Relaxed surfaces of WCu2Ge2S4Se4 (P-42m)

Miller indices refer to the conventional cell with roughly a = 5.4 Å, c = 11.0 Å. A slab's termination, or an adsorbate's site, needn't be the most stable one. Unless it was free, the lattice is the bulk crystal's, which may come from another functional.

A (001) slab (2 Cu, 2 Ge, 4 S, 4 Se and 1 W atoms), relaxed in r2SCAN with the first 4 atoms held:
13
Lattice="5.3153 0 0 0 5.3153 0 0 0 23.2266" pbc="T T F"
Se 1.326 1.326 10.356
Se 3.989 3.989 10.356
S 4.041 1.274 13.225
S 1.274 4.041 13.225
Se 3.986 1.329 7.372
Se 1.329 3.986 7.372
Ge 2.658 0 8.863
Ge 0 2.658 8.863
W 0 0 14.546
Cu 2.658 0 14.535
Cu 0 2.658 14.535
S 1.28 1.28 15.849
S 4.035 4.035 15.849

A (101) slab (12 Cu, 12 Ge, 24 S, 24 Se and 6 W atoms), relaxed in r2SCAN with the first 30 atoms held:
78
Lattice="10.6307 0 0 0 12.5379 0 0 0 29.1821" pbc="T T F"
Ge 2.658 2.889 12.184
Ge 7.973 2.889 12.184
Cu 0 9.158 12.184
Cu 5.315 9.158 12.184
Se 3.989 0.974 12.752
Se 9.304 0.974 12.752
S 1.274 7.38 12.879
S 6.59 7.38 12.879
Se 1.326 3.679 14.018
Se 6.642 3.679 14.018
S 4.041 9.763 13.995
S 9.356 9.763 13.995
Ge 0 1.762 14.591
Ge 5.315 1.762 14.591
W 0 8.031 14.591
Cu 2.658 8.031 14.591
W 5.315 8.031 14.591
Cu 7.973 8.031 14.591
S 4.041 6.299 15.187
S 9.356 6.299 15.187
Se 1.326 12.383 15.164
Se 6.642 12.383 15.164
S 1.274 8.683 16.303
S 6.59 8.683 16.303
Se 3.989 2.55 16.43
Se 9.304 2.55 16.43
Ge 2.658 0.635 16.998
Ge 7.973 0.635 16.998
Cu 0 6.904 16.998
Cu 5.315 6.904 16.998
Ge 2.331 4.115 6.941
Se 0.105 2.344 7.278
Se 4.568 3.456 7.778
S 1.359 10.732 8.005
Cu 0.246 0.173 8.139
S 6.682 9.809 8.077
Se 1.276 5.545 8.68
Ge 0.305 3.55 9.288
S 4.291 12.249 9.251
S 9.243 12.294 9.637
Se 7.227 5.512 9.701
Cu 8.051 10.284 9.819
W 5.401 10.423 9.751
W 0.065 10.629 9.836
Ge 5.427 3.829 9.926
Cu 2.742 10.721 9.866
S 9.623 8.681 10.142
S 3.978 8.774 10.302
Se 1.504 1.872 10.42
Se 6.66 1.897 10.497
Se 9.058 4.738 10.967
Se 3.933 4.788 11.54
S 6.668 10.894 11.548
S 1.291 11.04 11.649
S 6.606 5.022 17.533
S 1.353 5.168 17.634
Se 9.248 11.274 17.642
Se 3.743 11.324 18.215
Se 1.344 1.627 18.685
Se 6.819 1.653 18.762
S 9.293 7.288 18.88
S 4.308 7.381 19.04
Cu 8.058 5.342 19.316
W 5.38 5.433 19.346
Ge 0.111 12.233 19.256
W 0.086 5.639 19.431
Cu 2.736 5.778 19.363
S 3.927 3.768 19.545
Se 1.911 10.55 19.481
S 9.606 3.814 19.931
Ge 5.621 12.512 19.894
Se 6.591 10.517 20.502
Cu 5.561 3.351 21.043
S 1.366 6.253 21.105
S 6.674 5.33 21.177
Se 9.883 0.068 21.404
Se 5.421 1.18 21.905
Ge 7.646 11.947 22.241

A (103) slab (8 Cu, 8 Ge, 16 S, 16 Se and 4 W atoms), relaxed in r2SCAN with the first 26 atoms held:
52
Lattice="5.3153 0 0 0 19.576 0 0 0 29.3279" pbc="T T F"
Se 1.326 5.765 11.821
S 4.041 15.702 11.932
Ge 0 7.715 12.264
W 0 17.504 12.264
Cu 2.658 17.504 12.264
S 4.041 19.305 12.597
Se 1.326 9.666 12.708
Se 3.989 3.604 13.359
S 1.274 13.449 13.537
Ge 2.658 5.551 13.806
Cu 0 15.339 13.806
S 1.274 17.229 14.075
Se 3.989 7.497 14.253
Se 1.326 1.435 14.904
S 4.041 11.372 15.015
Ge 0 3.386 15.348
W 0 13.174 15.348
Cu 2.658 13.174 15.348
S 4.041 14.975 15.68
Se 1.326 5.336 15.791
Se 3.989 18.851 16.442
S 1.274 9.119 16.62
Ge 2.658 1.221 16.889
Cu 0 11.009 16.889
S 1.274 12.899 17.159
Se 3.989 3.167 17.336
S 1.323 2.817 7.516
Se 1.632 9.609 8.585
Ge 4.596 10.087 8.69
S 4.087 0.621 8.85
W 0.033 2.443 9.238
Cu 2.688 2.393 9.28
S 4.061 4.178 9.63
Se 3.979 7.864 10.286
S 1.271 17.83 10.468
Cu 0.009 0.163 10.731
Ge 2.553 9.807 10.728
Se 4.054 11.57 10.686
S 1.282 2.057 11.077
S 4.034 6.911 17.776
Se 1.391 16.838 17.812
Cu 2.657 8.651 18.38
W 5.308 8.689 18.367
Ge 0.001 18.712 18.403
S 4.04 10.461 18.806
Se 1.313 1.078 18.867
Cu 0.1 6.347 19.381
Ge 2.662 16.62 19.831
Se 4.472 14.928 19.988
S 1.283 8.05 20.138
Se 3.934 18.592 20.377
Se 0.848 15.793 21.324

A (103) slab (8 Cu, 8 Ge, 16 S, 16 Se and 4 W atoms), relaxed in r2SCAN with the first 26 atoms held:
52
Lattice="5.3153 0 0 0 19.576 0 0 0 29.3279" pbc="T T F"
Se 1.326 5.765 11.821
S 4.041 15.702 11.932
Ge 0 7.715 12.264
W 0 17.504 12.264
Cu 2.658 17.504 12.264
S 4.041 19.305 12.597
Se 1.326 9.666 12.708
Se 3.989 3.604 13.359
S 1.274 13.449 13.537
Ge 2.658 5.551 13.806
Cu 0 15.339 13.806
S 1.274 17.229 14.075
Se 3.989 7.497 14.253
Se 1.326 1.435 14.904
S 4.041 11.372 15.015
Ge 0 3.386 15.348
W 0 13.174 15.348
Cu 2.658 13.174 15.348
S 4.041 14.975 15.68
Se 1.326 5.336 15.791
Se 3.989 18.851 16.442
S 1.274 9.119 16.62
Ge 2.658 1.221 16.889
Cu 0 11.009 16.889
S 1.274 12.899 17.159
Se 3.989 3.167 17.336
S 1.322 2.792 7.496
Se 1.636 9.619 8.576
Ge 4.598 10.085 8.697
S 4.084 0.607 8.847
W 0.031 2.431 9.221
Cu 2.687 2.383 9.264
S 4.06 4.169 9.6
Se 3.981 7.864 10.282
S 1.271 17.829 10.467
Cu 0.009 0.163 10.73
Ge 2.552 9.804 10.728
Se 4.059 11.564 10.689
S 1.281 2.058 11.061
S 4.038 6.909 17.827
Se 1.388 16.836 17.816
Cu 2.658 8.665 18.389
W 5.311 8.705 18.376
Ge 5.314 18.711 18.405
S 4.039 10.478 18.801
Se 1.312 1.076 18.867
Cu 0.089 6.389 19.456
Ge 2.658 16.618 19.836
Se 4.467 14.926 19.991
S 1.284 8.099 20.159
Se 3.929 18.591 20.378
Se 0.843 15.793 21.328

A (102) slab (6 Cu, 6 Ge, 12 S, 12 Se and 3 W atoms), relaxed in r2SCAN with the first 24 atoms held:
39
Lattice="5.3153 0 0 0 15.555 0 0 0 28.3732" pbc="T T F"
Ge 2.658 0.512 11.302
S 4.041 6.458 11.333
W 0 8.29 11.302
Cu 2.658 8.29 11.302
Se 3.989 14.071 11.25
Se 3.989 2.508 11.355
S 1.274 8.379 13.132
Cu 0 6.473 13.243
Se 1.326 12.251 13.194
Ge 0 14.251 13.243
Se 1.326 0.696 13.291
S 1.274 4.567 13.353
Se 3.989 10.438 15.131
S 4.041 2.825 15.214
W 0 4.657 15.183
Cu 2.658 4.657 15.183
S 4.041 6.489 15.152
Ge 2.658 12.434 15.183
Se 3.989 14.431 15.235
S 1.274 4.747 17.012
Cu 0 2.841 17.123
Se 1.326 8.618 17.075
Ge 0 10.618 17.123
Se 1.326 12.618 17.171
Se 3.472 2.582 7.704
Se 1.795 3.789 8.756
Se 1.259 0.142 9.377
Ge 5.301 2.193 9.351
S 1.263 8.261 9.517
S 4.046 10.09 11.313
S 1.208 0.866 17.035
S 3.906 14.375 18.265
W 5.258 0.481 18.821
Cu 2.599 0.578 18.838
S 4.066 2.334 19.203
Ge 1.422 9.123 19.409
Se 4.87 10.911 19.484
Cu 0.174 13.367 19.515
S 1.221 15.216 20.494
